Relaxed surfaces of CuGaSeTe (Cc)

Miller indices refer to the conventional cell with roughly a = 8.2 Å, b = 8.2 Å, c = 7.0 Å, beta = 125.5°. A slab's termination, or an adsorbate's site, needn't be the most stable one. Unless it was free, the lattice is the bulk crystal's, which may come from another functional.

A (010) slab (6 Cu, 6 Ga, 6 Se and 6 Te atoms), relaxed in r2SCAN+rVV10:
24
Lattice="7.0262 0 0 -2.328 6.7067 0 0 0 24.7044" pbc="T T F"
Te 2.364 0.834 6.802
Se 4.714 4.187 7.294
Cu -1.941 6.464 7.839
Ga 2.643 3.093 7.877
Cu 3.207 0.144 9.121
Te 5.716 0.836 9.321
Ga -1.112 3.444 9.253
Se 1.147 4.359 9.256
Cu 2.267 3.317 11.124
Se 2.249 0.895 11.222
Te 4.65 4.184 11.438
Ga 6.968 0.106 11.494
Ga 3.454 0.106 13.211
Te 1.137 4.184 13.267
Se 5.762 0.895 13.483
Cu 5.78 3.317 13.581
Te 2.203 0.836 15.383
Se 4.66 4.359 15.448
Ga 2.401 3.444 15.451
Cu 6.72 0.144 15.584
Ga -0.871 3.093 16.828
Cu 1.572 6.464 16.866
Se 1.201 4.187 17.411
Te 5.877 0.834 17.902

A (010) slab (6 Cu, 6 Ga, 6 Se and 6 Te atoms), relaxed in r2SCAN+rVV10:
24
Lattice="7.0262 0 0 -2.328 6.7067 0 0 0 24.6611" pbc="T T F"
Se 1.236 4.31 6.905
Te 5.905 0.802 7.081
Ga -0.632 3.264 7.753
Cu 1.357 6.446 7.829
Cu 2.046 3.403 8.96
Ga -0.007 0.044 9.314
Se 2.279 0.957 9.268
Te 4.542 4.136 9.326
Ga 3.5 0.147 11.243
Te 1.084 4.225 11.227
Se 5.833 0.868 11.31
Cu 5.735 3.275 11.421
Cu 4.571 6.629 13.24
Te 2.248 0.871 13.434
Ga 2.336 3.5 13.418
Se 4.669 4.222 13.351
Te 5.706 0.782 15.336
Ga -1.171 3.398 15.348
Se 1.115 4.311 15.393
Cu 3.21 0.05 15.702
Cu 2.521 3.093 16.832
Ga -1.796 6.617 16.908
Te 4.741 4.155 17.58
Se 2.4 0.957 17.757

A (20-1) slab (6 Cu, 6 Ga, 6 Se and 6 Te atoms), relaxed in r2SCAN+rVV10 with the first 8 atoms held:
24
Lattice="7.062 0 0 -2.318 6.6707 0 0 0 24.6943" pbc="T T F"
Cu 2.99 4.282 11.224
Te 0.594 3.4 11.293
Se 5.25 0.008 11.364
Ga 0.508 0.79 11.423
Cu 4.007 0.787 13.271
Te 4.054 3.339 13.34
Se 1.724 0.054 13.411
Ga -0.571 4.277 13.47
Se 0.604 3.414 6.957
Te 5.225 0.113 7.132
Cu 0.279 1.309 7.826
Ga 2.53 4.313 7.884
Cu -0.441 4.024 9.015
Se 4.231 3.41 9.319
Te -0.572 6.61 9.293
Ga 4.163 0.954 9.37
Te 5.333 0.132 15.353
Se 0.543 3.333 15.437
Cu 0.803 0.871 15.53
Ga 2.821 4.216 15.5
Ga 3.549 1.116 16.927
Cu -0.998 4.408 16.864
Se 3.968 3.42 17.465
Te 1.504 0.03 17.854

A (11-1) slab (6 Cu, 6 Ga, 6 Se and 6 Te atoms), relaxed in r2SCAN+rVV10 with the first 10 atoms held:
24
Lattice="5.7891 0 0 -2.849 6.4618 0 0 0 29.001" pbc="T T F"
Cu 5.061 0.394 11.56
Te -2.147 4.868 12.286
Ga 2.063 2.899 12.989
Te 3.683 0.95 13.631
Ga -0.689 5.417 14.385
Se 0.743 3.513 14.951
Cu -0.556 1.582 15.56
Se -2.158 6.099 16.215
Cu 2.21 4.223 16.715
Te 3.64 2.235 17.441
Te 0.657 1.11 7.149
Te 3.766 3.568 8.277
Ga 2.482 5.764 8.509
Ga 2.171 1.699 9.161
Se 0.621 6.166 9.9
Cu -0.638 4.133 10.353
Se 0.709 2.276 11.051
Ga 2.068 0.269 18.145
Te 0.809 4.753 18.805
Ga -0.791 2.792 19.615
Se 0.666 0.829 20.086
Cu 2.702 5.018 20.421
Cu 2.29 2.169 20.953
Se 3.97 3.49 21.647

A (110) slab (6 Cu, 6 Ga, 6 Se and 6 Te atoms), relaxed in r2SCAN+rVV10 with the first 10 atoms held:
24
Lattice="5.7891 0 0 -2.8511 6.4218 0 0 0 29.2262" pbc="T T F"
Cu 5.235 0.963 11.721
Te 3.642 2.863 12.318
Ga -0.689 4.876 13.128
Se 0.693 0.329 13.673
Ga 2.063 2.254 14.318
Se 0.743 4.195 14.995
Cu 2.21 6.034 15.477
Te 3.683 1.607 16.266
Cu -0.556 3.533 16.908
Te -2.149 5.432 17.506
Te 3.608 0.339 7.104
Se 3.599 4.221 8.331
Ga 4.691 2.132 8.521
Ga -0.774 6.057 9.068
Se 0.815 1.639 9.863
Cu 2.306 3.52 10.226
Te 0.826 5.455 11.065
Ga 2.165 1.009 18.317
Se 0.73 2.933 18.843
Ga 2.166 4.811 19.6
Se 3.688 0.422 20.146
Cu -1.016 2.735 20.378
Cu -0.71 5.421 21.039
Te 3.244 4.067 21.836

A (221) slab (12 Cu, 12 Ga, 12 Se and 12 Te atoms), relaxed in r2SCAN+rVV10 with the first 16 atoms held:
48
Lattice="5.7891 0 0 0.0848 16.2625 0 0 0 24.6953" pbc="T T F"
Cu 5.059 3.475 11.227
Te 3.681 5.616 11.338
Cu 5.231 7.646 11.333
Te 3.638 9.637 11.293
Se 3.627 13.755 11.337
Ga 4.997 15.784 11.335
Se 3.592 1.578 11.357
Ga 5.096 11.803 11.42
Te 0.7 3.551 13.342
Cu 2.206 13.651 13.276
Cu 2.293 1.56 13.382
Se 0.689 7.668 13.385
Ga 2.059 9.698 13.384
Se 0.739 11.754 13.405
Te 0.827 15.793 13.387
Ga 2.158 5.717 13.468
Te 3.469 1.543 7.001
Se 3.492 13.696 6.953
Te 3.555 5.636 7.102
Se 3.631 9.722 7.101
Cu 4.562 15.613 7.74
Cu 4.735 3.526 7.84
Ga 4.543 11.85 7.809
Ga 4.676 7.774 7.97
Cu 2.284 9.598 9.109
Ga 2.255 1.58 9.244
Cu 2.57 13.777 9.161
Te 0.798 15.691 9.247
Se 0.725 3.539 9.338
Ga 2.065 5.533 9.277
Te 0.857 11.742 9.298
Se 0.815 7.694 9.357
Te 3.724 13.729 15.334
Se 3.546 1.646 15.414
Se 3.608 5.689 15.432
Te 3.708 9.666 15.426
Cu 5.236 7.51 15.488
Cu 5.299 11.712 15.516
Ga 5.085 16.008 15.5
Ga 5.02 3.649 15.554
Cu 1.711 1.526 16.873
Cu 1.741 5.657 16.884
Ga 1.676 13.759 16.851
Ga 1.673 9.698 17.014
Se 0.669 15.806 17.506
Te 0.554 3.587 17.731
Se 0.647 11.782 17.657
Te 0.522 7.637 17.822

A (22-3) slab (12 Cu, 12 Ga, 12 Se and 12 Te atoms), relaxed in r2SCAN+rVV10 with the first 16 atoms held:
48
Lattice="5.7891 0 0 0.0933 16.3887 0 0 0 24.6202" pbc="T T F"
Cu 5.152 12.885 11.196
Cu 5.233 0.487 11.301
Se 0.743 2.512 11.331
Te 0.834 6.627 11.304
Ga 5.004 8.679 11.308
Te 0.793 10.77 11.259
Se 0.785 14.823 11.311
Ga 5.1 4.497 11.392
Cu 2.21 2.63 13.228
Te 3.64 0.515 13.292
Se 3.632 4.568 13.344
Cu 2.384 6.62 13.334
Te 3.774 12.761 13.337
Ga 2.155 14.813 13.341
Se 3.683 8.645 13.363
Ga 2.251 10.631 13.425
Se 0.84 6.604 6.935
Te 0.841 10.655 7.044
Se 0.883 2.599 7.111
Te 0.906 14.813 7.1
Cu 5.57 0.641 7.688
Cu 5.661 4.624 7.728
Ga 5.59 8.42 7.885
Ga 5.427 12.752 7.929
Cu 1.973 6.7 9.027
Ga 1.983 2.607 9.185
Te 3.62 4.681 9.225
Cu 2.315 10.646 9.182
Te 3.672 0.561 9.291
Se 3.632 8.616 9.282
Se 3.58 12.717 9.385
Ga 2.272 14.851 9.358
Te 0.686 6.666 15.244
Ga 5.04 4.418 15.343
Te 0.851 2.416 15.376
Cu 5.062 8.818 15.379
Se 0.766 10.749 15.365
Se 0.818 14.746 15.385
Ga 5.009 0.322 15.539
Cu 5.132 12.811 15.523
Cu 2.706 14.915 16.808
Cu 2.816 2.447 16.936
Ga 2.638 6.52 16.851
Ga 2.625 10.844 16.888
Se 3.788 4.538 17.431
Se 3.801 0.419 17.549
Te 3.811 8.663 17.653
Te 3.833 12.855 17.736
